Relaxed structures from a DFT study of interstitial C at the coincidence interface of Si-terminated CoSi2(111) with two sheets of graphene

They can include metastable forms and reference structures, such as a clean host or a free molecule. Learned potentials proposed many of the starting structures, and made any amorphous part.

A slab (C85Co36Si72), relaxed in r2SCAN+rVV10 with the first 69 atoms held:
193
Lattice="5.6295 9.7506 0 -11.259 0 0 0 0 30.24" pbc="T T F"
C -9.938 0.454 9.83
C -2.432 0.453 9.834
C -4.844 0.918 9.834
C -1.091 0.918 9.83
C -7.257 1.382 9.833
C -3.504 1.382 9.837
C -9.669 1.847 9.827
C -5.916 1.847 9.832
C -8.33 2.31 9.832
C -0.823 2.311 9.827
C -3.235 2.775 9.834
C 0.517 2.775 9.83
C -5.648 3.239 9.827
C -1.894 3.239 9.832
C -8.061 3.704 9.834
C -4.308 3.704 9.83
C -6.72 4.168 9.83
C 0.786 4.169 9.834
C -1.627 4.632 9.833
C 2.126 4.632 9.837
C -4.04 5.097 9.827
C -0.287 5.098 9.832
C -6.452 5.561 9.827
C -2.7 5.56 9.832
C -5.112 6.025 9.83
C 2.394 6.025 9.834
C -0.019 6.489 9.827
C 3.735 6.489 9.832
C -2.432 6.954 9.834
C 1.321 6.954 9.83
C -4.844 7.419 9.834
C -1.091 7.419 9.83
C -3.504 7.883 9.837
C 4.002 7.883 9.833
C -5.916 8.348 9.832
C 1.59 8.347 9.827
C -0.823 8.812 9.827
C 2.929 8.811 9.832
C -3.236 9.276 9.834
C 0.517 9.275 9.83
C -1.895 9.74 9.832
C 5.611 9.74 9.827
Si -9.134 0.296 13.237
Si -5.378 0.299 13.237
Si -1.629 0.3 13.237
Si -3.504 3.547 13.237
Si 0.252 3.55 13.237
Si -7.258 3.551 13.237
Si -5.378 6.8 13.237
Si -1.629 6.801 13.237
Si 2.125 6.797 13.237
Co -9.133 2.464 13.892
Co -5.382 2.466 13.892
Co -1.626 2.467 13.892
Co -7.255 5.717 13.892
Co -3.503 5.714 13.892
Co 0.248 5.716 13.892
Co -5.382 8.966 13.892
Co -1.626 8.968 13.892
Co 2.126 8.964 13.892
Si -7.257 1.382 14.658
Si -3.504 1.382 14.655
Si 0.249 1.382 14.657
Si -5.38 4.632 14.657
Si -1.627 4.632 14.658
Si 2.126 4.632 14.655
Si -3.504 7.883 14.655
Si 0.249 7.883 14.657
Si 4.002 7.883 14.658
C -7.422 0.001 6.459
C -3.669 0.001 6.459
C -9.834 0.465 6.459
C -6.081 0.465 6.459
C -8.494 0.93 6.459
C -0.988 0.93 6.459
C -3.401 1.394 6.459
C 0.352 1.394 6.459
C -5.813 1.858 6.459
C -2.06 1.858 6.459
C -8.226 2.323 6.459
C -4.473 2.322 6.459
C -6.886 2.787 6.459
C 0.621 2.787 6.459
C -9.298 3.251 6.459
C -1.792 3.251 6.459
C -4.205 3.715 6.459
C -0.452 3.715 6.459
C -6.617 4.18 6.459
C -2.865 4.18 6.459
C -5.277 4.644 6.459
C 2.229 4.644 6.459
C -7.69 5.108 6.459
C -0.184 5.108 6.459
C -2.596 5.573 6.459
C 1.157 5.573 6.459
C -5.009 6.037 6.459
C -1.256 6.037 6.459
C -7.422 6.501 6.459
C -3.669 6.501 6.459
C -6.081 6.966 6.459
C 1.425 6.966 6.459
C -0.988 7.43 6.459
C 2.765 7.43 6.459
C -3.401 7.894 6.459
C 0.352 7.894 6.459
C -5.813 8.359 6.459
C -2.06 8.359 6.459
C -4.473 8.823 6.459
C 3.033 8.823 6.459
C 0.62 9.287 6.459
C 4.373 9.287 6.459
Si -9.132 2.461 16.178
Si -5.388 2.461 16.179
Si -1.628 2.468 16.179
Si -7.258 5.711 16.177
Si -3.505 5.713 16.18
Si 0.247 5.713 16.181
Si -5.377 8.965 16.179
Si -1.63 8.965 16.18
Si 2.12 8.965 16.177
Co -3.508 1.381 16.95
Co 4.001 7.88 16.943
Co -7.262 1.377 16.951
Co 0.25 1.383 16.951
Co -5.385 4.627 16.956
Co -1.628 4.634 16.963
Co 2.128 4.627 16.957
Co -3.503 7.881 16.956
Co 0.246 7.882 16.957
Si -9.137 0.297 17.71
Si -5.385 0.299 17.708
Si -1.629 0.296 17.672
Si -7.258 3.54 17.71
Si -3.506 3.547 17.691
Si 0.249 3.548 17.698
Si -5.383 6.797 17.685
Si -1.628 6.801 17.709
Si 2.125 6.797 17.682
Si -7.271 1.365 19.241
Si -3.524 1.38 19.25
Si 0.239 1.379 19.248
Si 3.991 7.869 19.236
Si -5.391 4.608 19.258
Si -1.629 4.646 19.268
Si 2.131 4.609 19.261
Si -3.522 7.882 19.255
Si 0.244 7.881 19.256
Co -9.153 0.299 20.022
Co -5.4 0.297 20.013
Co -1.645 0.293 19.965
Co -7.256 3.51 20.022
Co -3.508 3.546 19.992
Co 0.249 3.544 20.005
Co -5.401 6.774 19.982
Co -1.638 6.825 20.022
Co 2.123 6.779 19.977
Si -5.429 8.932 20.728
Si 2.124 8.945 20.742
Si -9.143 2.462 20.788
Si -5.371 2.457 20.806
Si -1.632 2.455 20.757
Si -7.269 5.684 20.774
Si -3.514 5.72 20.765
Si 0.24 5.722 20.764
Si -1.642 8.981 20.8
Si -9.243 0.221 22.253
Si -5.324 0.309 22.271
Si -1.633 0.283 22.252
Si -7.212 3.494 22.31
Si -3.456 3.578 22.278
Si 0.253 3.554 22.298
Si -5.41 6.774 22.278
Si 2.131 6.775 22.27
Si -1.635 6.885 22.329
Co -1.612 2.472 23.046
Co 0.223 5.745 23.041
Co -5.427 8.935 23.028
Co 2.137 8.936 23.025
Co -9.146 2.424 23.117
Co -5.253 2.497 23.109
Co -7.273 5.644 23.068
Co -3.484 5.737 23.05
Co -1.661 9.107 23.164
C -8.093 1.046 23.524
Si -3.41 1.326 23.694
Si 0.169 1.336 23.724
Si -1.616 4.642 23.708
Si 2.064 4.634 23.673
Si -5.341 4.668 23.69
Si 3.986 7.832 23.703
Si -3.566 7.861 23.711
Si 0.252 7.903 23.689
Si -6.491 1.168 24.357

A slab (C85Co36Si72), relaxed in r2SCAN+rVV10 with the first 69 atoms held:
193
Lattice="5.6295 9.7506 0 -11.259 0 0 0 0 30.24" pbc="T T F"
C -9.938 0.454 9.83
C -2.432 0.453 9.834
C -4.844 0.918 9.834
C -1.091 0.918 9.83
C -7.257 1.382 9.833
C -3.504 1.382 9.837
C -9.669 1.847 9.827
C -5.916 1.847 9.832
C -8.33 2.31 9.832
C -0.823 2.311 9.827
C -3.235 2.775 9.834
C 0.517 2.775 9.83
C -5.648 3.239 9.827
C -1.894 3.239 9.832
C -8.061 3.704 9.834
C -4.308 3.704 9.83
C -6.72 4.168 9.83
C 0.786 4.169 9.834
C -1.627 4.632 9.833
C 2.126 4.632 9.837
C -4.04 5.097 9.827
C -0.287 5.098 9.832
C -6.452 5.561 9.827
C -2.7 5.56 9.832
C -5.112 6.025 9.83
C 2.394 6.025 9.834
C -0.019 6.489 9.827
C 3.735 6.489 9.832
C -2.432 6.954 9.834
C 1.321 6.954 9.83
C -4.844 7.419 9.834
C -1.091 7.419 9.83
C -3.504 7.883 9.837
C 4.002 7.883 9.833
C -5.916 8.348 9.832
C 1.59 8.347 9.827
C -0.823 8.812 9.827
C 2.929 8.811 9.832
C -3.236 9.276 9.834
C 0.517 9.275 9.83
C -1.895 9.74 9.832
C 5.611 9.74 9.827
Si -9.134 0.296 13.237
Si -5.378 0.299 13.237
Si -1.629 0.3 13.237
Si -3.504 3.547 13.237
Si 0.252 3.55 13.237
Si -7.258 3.551 13.237
Si -5.378 6.8 13.237
Si -1.629 6.801 13.237
Si 2.125 6.797 13.237
Co -9.133 2.464 13.892
Co -5.382 2.466 13.892
Co -1.626 2.467 13.892
Co -7.255 5.717 13.892
Co -3.503 5.714 13.892
Co 0.248 5.716 13.892
Co -5.382 8.966 13.892
Co -1.626 8.968 13.892
Co 2.126 8.964 13.892
Si -7.257 1.382 14.658
Si -3.504 1.382 14.655
Si 0.249 1.382 14.657
Si -5.38 4.632 14.657
Si -1.627 4.632 14.658
Si 2.126 4.632 14.655
Si -3.504 7.883 14.655
Si 0.249 7.883 14.657
Si 4.002 7.883 14.658
C -6.33 0.4 6.461
C -2.577 0.4 6.462
C -8.742 0.864 6.462
C -4.989 0.864 6.462
C -7.402 1.329 6.462
C 0.104 1.329 6.461
C -9.815 1.793 6.461
C -2.309 1.793 6.462
C -4.721 2.257 6.461
C -0.968 2.257 6.461
C -7.134 2.722 6.462
C -3.381 2.722 6.462
C -5.794 3.186 6.461
C 1.712 3.186 6.461
C -8.206 3.65 6.462
C -0.7 3.65 6.461
C -3.113 4.115 6.462
C 0.64 4.114 6.462
C -5.526 4.579 6.461
C -1.773 4.579 6.462
C -7.938 5.043 6.462
C -4.185 5.043 6.461
C -6.598 5.508 6.461
C 0.908 5.508 6.461
C -1.504 5.972 6.462
C 2.248 5.972 6.462
C -3.917 6.436 6.461
C -0.164 6.436 6.461
C -6.33 6.901 6.461
C -2.577 6.9 6.462
C -4.989 7.365 6.462
C 2.517 7.365 6.462
C 0.104 7.829 6.461
C 3.857 7.829 6.462
C -2.309 8.293 6.461
C 1.444 8.293 6.461
C -4.721 8.758 6.461
C -0.968 8.758 6.461
C -3.381 9.222 6.462
C 4.125 9.222 6.462
C 1.713 9.686 6.461
C 5.465 9.686 6.461
Si -9.138 2.462 16.179
Si -5.379 2.463 16.179
Si -1.628 2.466 16.18
Si -7.258 5.717 16.178
Si -3.503 5.716 16.177
Si 0.247 5.716 16.177
Si -5.381 8.962 16.179
Si -1.628 8.961 16.172
Si 2.124 8.962 16.179
Co -3.501 7.879 16.95
Co -7.257 1.38 16.952
Co -3.5 1.379 16.957
Co 0.244 1.379 16.96
Co -5.381 4.631 16.953
Co -1.627 4.637 16.958
Co 2.126 4.631 16.951
Co 0.246 7.879 16.952
Co 4.002 7.88 16.962
Si -9.134 0.296 17.682
Si -5.381 0.296 17.681
Si -1.629 0.293 17.716
Si -7.257 3.548 17.683
Si -3.504 3.549 17.684
Si 0.249 3.549 17.686
Si -5.378 6.797 17.696
Si -1.629 6.801 17.718
Si 2.123 6.797 17.696
Si 2.111 4.625 19.249
Si -3.519 7.874 19.243
Si 0.244 7.874 19.245
Si -7.268 1.368 19.251
Si -3.491 1.368 19.261
Si 0.216 1.368 19.262
Si -5.388 4.625 19.251
Si -1.638 4.642 19.261
Si 3.991 7.867 19.263
Co -9.169 0.291 19.978
Co -5.366 0.291 19.977
Co -1.638 0.264 20.039
Co -7.268 3.541 19.983
Co -3.508 3.542 19.984
Co 0.233 3.542 19.985
Co -5.387 6.791 19.999
Co -1.638 6.809 20.029
Co 2.111 6.791 20.001
Si -1.637 8.981 20.714
Si -1.637 2.447 20.769
Si -9.151 2.459 20.757
Si -5.383 2.459 20.755
Si -7.267 5.71 20.763
Si -3.516 5.706 20.762
Si 0.24 5.705 20.763
Si -5.383 8.941 20.811
Si 2.108 8.941 20.812
Si -1.638 0.219 22.347
Si -9.166 0.313 22.265
Si -5.369 0.314 22.265
Si -3.501 3.534 22.285
Si 0.225 3.534 22.285
Si -7.269 3.564 22.271
Si -5.402 6.762 22.286
Si -1.638 6.776 22.31
Si 2.125 6.763 22.287
Co -9.168 2.463 23.048
Co -5.369 2.464 23.045
Co -3.513 5.704 23.041
Co 0.235 5.704 23.042
Co -1.638 9.131 22.998
Co -1.639 2.405 23.05
Co -7.269 5.706 23.056
Co -5.313 8.905 23.135
Co 2.036 8.905 23.135
Si -3.52 1.362 23.714
Si 0.241 1.363 23.716
Si -7.267 1.506 23.659
Si -5.389 4.616 23.703
Si -1.639 4.568 23.682
Si 2.11 4.616 23.706
Si 3.991 7.865 23.745
Si 0.168 7.792 23.95
Si -3.444 7.794 23.951
C -1.638 8.064 24.414

A slab (C85Co36Si72), relaxed in r2SCAN+rVV10 with the first 69 atoms held:
193
Lattice="5.6295 9.7506 0 -11.259 0 0 0 0 30.24" pbc="T T F"
C -9.938 0.454 9.83
C -2.432 0.453 9.834
C -4.844 0.918 9.834
C -1.091 0.918 9.83
C -7.257 1.382 9.833
C -3.504 1.382 9.837
C -9.669 1.847 9.827
C -5.916 1.847 9.832
C -8.33 2.31 9.832
C -0.823 2.311 9.827
C -3.235 2.775 9.834
C 0.517 2.775 9.83
C -5.648 3.239 9.827
C -1.894 3.239 9.832
C -8.061 3.704 9.834
C -4.308 3.704 9.83
C -6.72 4.168 9.83
C 0.786 4.169 9.834
C -1.627 4.632 9.833
C 2.126 4.632 9.837
C -4.04 5.097 9.827
C -0.287 5.098 9.832
C -6.452 5.561 9.827
C -2.7 5.56 9.832
C -5.112 6.025 9.83
C 2.394 6.025 9.834
C -0.019 6.489 9.827
C 3.735 6.489 9.832
C -2.432 6.954 9.834
C 1.321 6.954 9.83
C -4.844 7.419 9.834
C -1.091 7.419 9.83
C -3.504 7.883 9.837
C 4.002 7.883 9.833
C -5.916 8.348 9.832
C 1.59 8.347 9.827
C -0.823 8.812 9.827
C 2.929 8.811 9.832
C -3.236 9.276 9.834
C 0.517 9.275 9.83
C -1.895 9.74 9.832
C 5.611 9.74 9.827
Si -9.134 0.296 13.237
Si -5.378 0.299 13.237
Si -1.629 0.3 13.237
Si -3.504 3.547 13.237
Si 0.252 3.55 13.237
Si -7.258 3.551 13.237
Si -5.378 6.8 13.237
Si -1.629 6.801 13.237
Si 2.125 6.797 13.237
Co -9.133 2.464 13.892
Co -5.382 2.466 13.892
Co -1.626 2.467 13.892
Co -7.255 5.717 13.892
Co -3.503 5.714 13.892
Co 0.248 5.716 13.892
Co -5.382 8.966 13.892
Co -1.626 8.968 13.892
Co 2.126 8.964 13.892
Si -7.257 1.382 14.658
Si -3.504 1.382 14.655
Si 0.249 1.382 14.657
Si -5.38 4.632 14.657
Si -1.627 4.632 14.658
Si 2.126 4.632 14.655
Si -3.504 7.883 14.655
Si 0.249 7.883 14.657
Si 4.002 7.883 14.658
C -2.125 8.266 5.519
C -2.379 6.945 6.349
C -0.855 8.707 6.35
C -3.143 9.145 6.35
C -6.155 0.392 6.375
C -2.403 0.37 6.408
C -8.543 0.848 6.375
C -4.823 0.838 6.393
C -7.214 1.319 6.388
C 0.289 1.297 6.399
C -9.617 1.751 6.395
C -2.126 1.765 6.409
C -4.542 2.236 6.407
C -0.779 2.223 6.408
C -6.945 2.708 6.412
C -3.195 2.703 6.408
C -9.355 3.151 6.414
C -5.605 3.169 6.414
C -8.022 3.625 6.421
C -0.51 3.622 6.407
C -2.928 4.091 6.398
C 0.83 4.077 6.414
C -5.341 4.562 6.413
C -1.58 4.564 6.392
C -7.755 5.015 6.426
C -3.997 5.035 6.394
C -6.418 5.48 6.42
C 1.101 5.468 6.411
C -1.301 5.941 6.373
C 2.433 5.942 6.42
C -3.752 6.417 6.374
C 0.032 6.395 6.386
C -6.162 6.871 6.411
C -4.824 7.332 6.386
C 2.689 7.333 6.414
C 0.289 7.781 6.374
C 4.028 7.801 6.414
C 1.607 8.26 6.395
C -4.552 8.713 6.373
C 4.305 9.188 6.407
C -5.604 9.644 6.393
C 1.89 9.659 6.399
C -2.126 8.266 7.079
Si -9.135 2.463 16.178
Si -5.382 2.464 16.178
Si -1.628 2.464 16.178
Si -7.258 5.714 16.178
Si -3.505 5.713 16.178
Si 0.248 5.714 16.178
Si -5.382 8.964 16.178
Si -1.628 8.964 16.178
Si 2.124 8.964 16.178
Co -7.257 1.381 16.955
Co -3.504 1.381 16.953
Co 0.249 1.381 16.954
Co -5.381 4.631 16.954
Co -1.628 4.631 16.955
Co 2.125 4.631 16.953
Co -3.504 7.881 16.953
Co 0.248 7.881 16.954
Co 4.002 7.881 16.955
Si -9.134 0.297 17.687
Si -5.381 0.297 17.687
Si -1.628 0.298 17.687
Si -7.258 3.548 17.687
Si -3.505 3.547 17.687
Si 0.249 3.548 17.687
Si -5.381 6.798 17.687
Si -1.628 6.798 17.687
Si 2.125 6.797 17.687
Si -7.271 1.369 19.256
Si -3.517 1.369 19.255
Si 0.236 1.369 19.256
Si -5.394 4.619 19.256
Si -1.641 4.619 19.256
Si 2.112 4.619 19.255
Si -3.517 7.869 19.255
Si 0.235 7.869 19.256
Si 3.988 7.869 19.256
Co -9.147 0.285 19.988
Co -5.394 0.286 19.988
Co -1.641 0.286 19.988
Co -7.271 3.536 19.988
Co -3.518 3.535 19.988
Co 0.236 3.536 19.988
Co -5.394 6.786 19.988
Co -1.641 6.786 19.988
Co 2.112 6.785 19.988
Si -9.146 2.453 20.762
Si -5.393 2.453 20.762
Si -1.64 2.453 20.762
Si -7.27 5.703 20.762
Si -3.517 5.703 20.762
Si 0.236 5.703 20.762
Si -5.393 8.953 20.762
Si -1.64 8.953 20.762
Si 2.113 8.953 20.762
Si -9.148 0.284 22.29
Si -5.395 0.284 22.29
Si -1.642 0.284 22.29
Si -7.271 3.535 22.29
Si -3.518 3.534 22.29
Si 0.235 3.535 22.29
Si -5.394 6.785 22.29
Si -1.642 6.785 22.29
Si 2.111 6.785 22.29
Co -9.148 2.45 23.044
Co -5.395 2.45 23.045
Co -1.642 2.45 23.045
Co -7.271 5.7 23.044
Co -3.519 5.7 23.044
Co 0.234 5.7 23.045
Co -5.395 8.951 23.045
Co -1.642 8.951 23.045
Co 2.111 8.951 23.044
Si -7.272 1.367 23.7
Si -3.519 1.367 23.7
Si 0.234 1.367 23.7
Si -5.395 4.617 23.7
Si -1.642 4.617 23.7
Si 2.111 4.617 23.7
Si -3.519 7.867 23.7
Si 0.234 7.867 23.7
Si 3.987 7.867 23.7

A slab (C85Co36Si72), relaxed in r2SCAN+rVV10 with the first 69 atoms held:
193
Lattice="5.6295 9.7506 0 -11.259 0 0 0 0 30.24" pbc="T T F"
C -9.938 0.454 9.83
C -2.432 0.453 9.834
C -4.844 0.918 9.834
C -1.091 0.918 9.83
C -7.257 1.382 9.833
C -3.504 1.382 9.837
C -9.669 1.847 9.827
C -5.916 1.847 9.832
C -8.33 2.31 9.832
C -0.823 2.311 9.827
C -3.235 2.775 9.834
C 0.517 2.775 9.83
C -5.648 3.239 9.827
C -1.894 3.239 9.832
C -8.061 3.704 9.834
C -4.308 3.704 9.83
C -6.72 4.168 9.83
C 0.786 4.169 9.834
C -1.627 4.632 9.833
C 2.126 4.632 9.837
C -4.04 5.097 9.827
C -0.287 5.098 9.832
C -6.452 5.561 9.827
C -2.7 5.56 9.832
C -5.112 6.025 9.83
C 2.394 6.025 9.834
C -0.019 6.489 9.827
C 3.735 6.489 9.832
C -2.432 6.954 9.834
C 1.321 6.954 9.83
C -4.844 7.419 9.834
C -1.091 7.419 9.83
C -3.504 7.883 9.837
C 4.002 7.883 9.833
C -5.916 8.348 9.832
C 1.59 8.347 9.827
C -0.823 8.812 9.827
C 2.929 8.811 9.832
C -3.236 9.276 9.834
C 0.517 9.275 9.83
C -1.895 9.74 9.832
C 5.611 9.74 9.827
Si -9.134 0.296 13.237
Si -5.378 0.299 13.237
Si -1.629 0.3 13.237
Si -3.504 3.547 13.237
Si 0.252 3.55 13.237
Si -7.258 3.551 13.237
Si -5.378 6.8 13.237
Si -1.629 6.801 13.237
Si 2.125 6.797 13.237
Co -9.133 2.464 13.892
Co -5.382 2.466 13.892
Co -1.626 2.467 13.892
Co -7.255 5.717 13.892
Co -3.503 5.714 13.892
Co 0.248 5.716 13.892
Co -5.382 8.966 13.892
Co -1.626 8.968 13.892
Co 2.126 8.964 13.892
Si -7.257 1.382 14.658
Si -3.504 1.382 14.655
Si 0.249 1.382 14.657
Si -5.38 4.632 14.657
Si -1.627 4.632 14.658
Si 2.126 4.632 14.655
Si -3.504 7.883 14.655
Si 0.249 7.883 14.657
Si 4.002 7.883 14.658
C -1.787 9.732 5.528
C -9.844 0.429 6.392
C -6.147 0.422 6.373
C -8.434 0.861 6.371
C -0.987 0.904 6.424
C -3.401 1.374 6.417
C 0.364 1.359 6.41
C -2.066 1.836 6.425
C -5.816 1.859 6.395
C -8.205 2.315 6.394
C -4.485 2.305 6.412
C -6.876 2.785 6.406
C 0.627 2.763 6.416
C -9.279 3.217 6.412
C -1.788 3.231 6.426
C -4.204 3.702 6.425
C -0.441 3.689 6.424
C -6.607 4.174 6.428
C -2.857 4.17 6.425
C -5.268 4.635 6.43
C 2.242 4.617 6.431
C -7.684 5.091 6.436
C -0.172 5.089 6.424
C 1.168 5.543 6.43
C -2.59 5.557 6.416
C -5.003 6.028 6.43
C -1.242 6.031 6.41
C -7.417 6.482 6.442
C -3.659 6.502 6.412
C -6.08 6.946 6.436
C 1.439 6.934 6.429
C -0.962 7.407 6.394
C 2.771 7.408 6.437
C -3.415 7.883 6.393
C 0.37 7.861 6.407
C -5.824 8.337 6.428
C -2.041 8.411 6.372
C -4.486 8.798 6.404
C 3.027 8.799 6.431
C 0.627 9.247 6.396
C 4.366 9.267 6.43
C 1.945 9.726 6.414
C -1.788 9.732 7.09
Si -9.134 2.463 16.178
Si -5.382 2.464 16.178
Si -1.628 2.464 16.178
Si -7.258 5.714 16.178
Si -3.505 5.714 16.178
Si 0.248 5.714 16.178
Si -5.382 8.964 16.178
Si -1.628 8.964 16.178
Si 2.125 8.964 16.178
Co -7.257 1.381 16.955
Co -3.504 1.381 16.953
Co 0.249 1.381 16.954
Co -5.381 4.631 16.954
Co -1.628 4.631 16.955
Co 2.125 4.631 16.953
Co -3.504 7.881 16.953
Co 0.249 7.881 16.954
Co 4.002 7.881 16.955
Si -9.134 0.297 17.687
Si -5.381 0.298 17.687
Si -1.628 0.298 17.687
Si -7.257 3.548 17.687
Si -3.504 3.547 17.687
Si 0.249 3.548 17.687
Si -5.38 6.798 17.687
Si -1.628 6.798 17.687
Si 2.125 6.798 17.687
Si -7.27 1.369 19.256
Si -3.517 1.369 19.255
Si 0.236 1.369 19.256
Si -5.394 4.619 19.256
Si -1.641 4.619 19.256
Si 2.112 4.619 19.255
Si -3.517 7.87 19.255
Si 0.236 7.87 19.256
Si 3.989 7.87 19.256
Co -9.147 0.286 19.989
Co -5.394 0.286 19.989
Co -1.641 0.286 19.989
Co -7.27 3.536 19.989
Co -3.517 3.536 19.989
Co 0.236 3.536 19.989
Co -5.394 6.786 19.989
Co -1.641 6.786 19.989
Co 2.112 6.786 19.989
Si -9.146 2.453 20.762
Si -5.393 2.453 20.762
Si -1.64 2.453 20.762
Si -7.269 5.703 20.762
Si -3.517 5.703 20.762
Si 0.236 5.703 20.762
Si -5.393 8.953 20.762
Si -1.64 8.953 20.762
Si 2.113 8.953 20.762
Si -9.147 0.285 22.29
Si -5.394 0.285 22.29
Si -1.641 0.285 22.29
Si -7.271 3.535 22.29
Si -3.518 3.535 22.29
Si 0.236 3.535 22.29
Si -5.394 6.785 22.29
Si -1.641 6.785 22.29
Si 2.112 6.785 22.29
Co -9.148 2.451 23.045
Co -5.395 2.451 23.045
Co -1.642 2.451 23.045
Co -7.271 5.701 23.045
Co -3.518 5.701 23.045
Co 0.235 5.701 23.045
Co -5.395 8.951 23.045
Co -1.642 8.951 23.045
Co 2.111 8.951 23.045
Si -7.271 1.367 23.701
Si -3.518 1.367 23.701
Si 0.235 1.367 23.701
Si -5.395 4.617 23.701
Si -1.642 4.617 23.701
Si 2.111 4.617 23.701
Si -3.518 7.867 23.701
Si 0.235 7.867 23.701
Si 3.988 7.867 23.701

A slab (C84Co36Si72), relaxed in r2SCAN+rVV10 with the first 69 atoms held:
192
Lattice="5.6295 9.7506 0 -11.259 0 0 0 0 30.24" pbc="T T F"
C -9.938 0.454 9.83
C -2.432 0.453 9.834
C -4.844 0.918 9.834
C -1.091 0.918 9.83
C -7.257 1.382 9.833
C -3.504 1.382 9.837
C -9.669 1.847 9.827
C -5.916 1.847 9.832
C -8.33 2.31 9.832
C -0.823 2.311 9.827
C -3.235 2.775 9.834
C 0.517 2.775 9.83
C -5.648 3.239 9.827
C -1.894 3.239 9.832
C -8.061 3.704 9.834
C -4.308 3.704 9.83
C -6.72 4.168 9.83
C 0.786 4.169 9.834
C -1.627 4.632 9.833
C 2.126 4.632 9.837
C -4.04 5.097 9.827
C -0.287 5.098 9.832
C -6.452 5.561 9.827
C -2.7 5.56 9.832
C -5.112 6.025 9.83
C 2.394 6.025 9.834
C -0.019 6.489 9.827
C 3.735 6.489 9.832
C -2.432 6.954 9.834
C 1.321 6.954 9.83
C -4.844 7.419 9.834
C -1.091 7.419 9.83
C -3.504 7.883 9.837
C 4.002 7.883 9.833
C -5.916 8.348 9.832
C 1.59 8.347 9.827
C -0.823 8.812 9.827
C 2.929 8.811 9.832
C -3.236 9.276 9.834
C 0.517 9.275 9.83
C -1.895 9.74 9.832
C 5.611 9.74 9.827
Si -9.134 0.296 13.237
Si -5.378 0.299 13.237
Si -1.629 0.3 13.237
Si -3.504 3.547 13.237
Si 0.252 3.55 13.237
Si -7.258 3.551 13.237
Si -5.378 6.8 13.237
Si -1.629 6.801 13.237
Si 2.125 6.797 13.237
Co -9.133 2.464 13.892
Co -5.382 2.466 13.892
Co -1.626 2.467 13.892
Co -7.255 5.717 13.892
Co -3.503 5.714 13.892
Co 0.248 5.716 13.892
Co -5.382 8.966 13.892
Co -1.626 8.968 13.892
Co 2.126 8.964 13.892
Si -7.257 1.382 14.658
Si -3.504 1.382 14.655
Si 0.249 1.382 14.657
Si -5.38 4.632 14.657
Si -1.627 4.632 14.658
Si 2.126 4.632 14.655
Si -3.504 7.883 14.655
Si 0.249 7.883 14.657
Si 4.002 7.883 14.658
C -7.295 0.105 6.455
C -3.542 0.105 6.455
C -9.707 0.569 6.455
C -5.955 0.569 6.455
C -8.367 1.033 6.455
C -0.861 1.034 6.455
C -3.274 1.498 6.455
C 0.479 1.498 6.455
C -5.686 1.962 6.455
C -1.933 1.962 6.455
C -8.099 2.426 6.455
C -4.346 2.426 6.455
C -6.759 2.891 6.455
C 0.747 2.891 6.455
C -9.171 3.355 6.455
C -1.665 3.355 6.455
C -4.078 3.819 6.455
C -0.325 3.819 6.455
C -6.49 4.284 6.455
C -2.738 4.284 6.455
C -5.15 4.748 6.455
C 2.356 4.748 6.455
C -7.563 5.212 6.455
C -0.057 5.212 6.455
C -2.469 5.677 6.455
C 1.283 5.676 6.455
C -4.882 6.141 6.455
C -1.129 6.141 6.455
C -7.295 6.605 6.455
C -3.542 6.605 6.455
C -5.955 7.069 6.455
C 1.552 7.07 6.455
C -0.861 7.534 6.455
C 2.892 7.534 6.455
C -3.274 7.998 6.455
C 0.479 7.998 6.455
C -5.686 8.462 6.455
C -1.933 8.462 6.455
C -4.346 8.927 6.455
C 3.16 8.927 6.455
C 0.747 9.391 6.455
C 4.5 9.391 6.455
Si -9.134 2.463 16.178
Si -5.382 2.464 16.178
Si -1.628 2.464 16.178
Si -7.258 5.714 16.178
Si -3.505 5.714 16.178
Si 0.248 5.714 16.178
Si -5.382 8.964 16.178
Si -1.628 8.964 16.178
Si 2.125 8.964 16.178
Co -7.257 1.381 16.955
Co -3.504 1.381 16.953
Co 0.249 1.381 16.954
Co -5.381 4.631 16.954
Co -1.628 4.631 16.955
Co 2.125 4.631 16.953
Co -3.504 7.881 16.953
Co 0.249 7.881 16.954
Co 4.002 7.881 16.955
Si -9.134 0.297 17.687
Si -5.381 0.298 17.687
Si -1.628 0.298 17.687
Si -7.257 3.548 17.687
Si -3.504 3.547 17.687
Si 0.249 3.548 17.687
Si -5.38 6.798 17.687
Si -1.628 6.798 17.687
Si 2.125 6.798 17.687
Si -7.27 1.369 19.256
Si -3.517 1.369 19.255
Si 0.236 1.369 19.256
Si -5.394 4.619 19.256
Si -1.641 4.619 19.256
Si 2.112 4.619 19.255
Si -3.517 7.869 19.255
Si 0.236 7.869 19.256
Si 3.989 7.869 19.256
Co -9.147 0.285 19.988
Co -5.394 0.286 19.988
Co -1.641 0.286 19.988
Co -7.27 3.536 19.988
Co -3.517 3.536 19.988
Co 0.236 3.536 19.988
Co -5.394 6.786 19.988
Co -1.641 6.786 19.988
Co 2.112 6.786 19.988
Si -9.146 2.453 20.762
Si -5.393 2.453 20.762
Si -1.64 2.453 20.762
Si -7.27 5.703 20.762
Si -3.517 5.703 20.762
Si 0.236 5.703 20.762
Si -5.393 8.953 20.762
Si -1.64 8.953 20.762
Si 2.113 8.953 20.762
Si -9.147 0.285 22.29
Si -5.394 0.285 22.29
Si -1.641 0.285 22.29
Si -7.271 3.535 22.29
Si -3.518 3.535 22.29
Si 0.235 3.535 22.29
Si -5.394 6.785 22.29
Si -1.641 6.785 22.29
Si 2.112 6.785 22.29
Co -9.148 2.45 23.045
Co -5.395 2.45 23.045
Co -1.642 2.45 23.045
Co -7.271 5.701 23.045
Co -3.518 5.701 23.045
Co 0.235 5.701 23.045
Co -5.395 8.951 23.045
Co -1.642 8.951 23.045
Co 2.111 8.951 23.045
Si -7.272 1.367 23.7
Si -3.519 1.367 23.7
Si 0.234 1.367 23.7
Si -5.395 4.617 23.7
Si -1.642 4.617 23.7
Si 2.111 4.617 23.7
Si -3.519 7.867 23.7
Si 0.234 7.867 23.7
Si 3.987 7.867 23.7
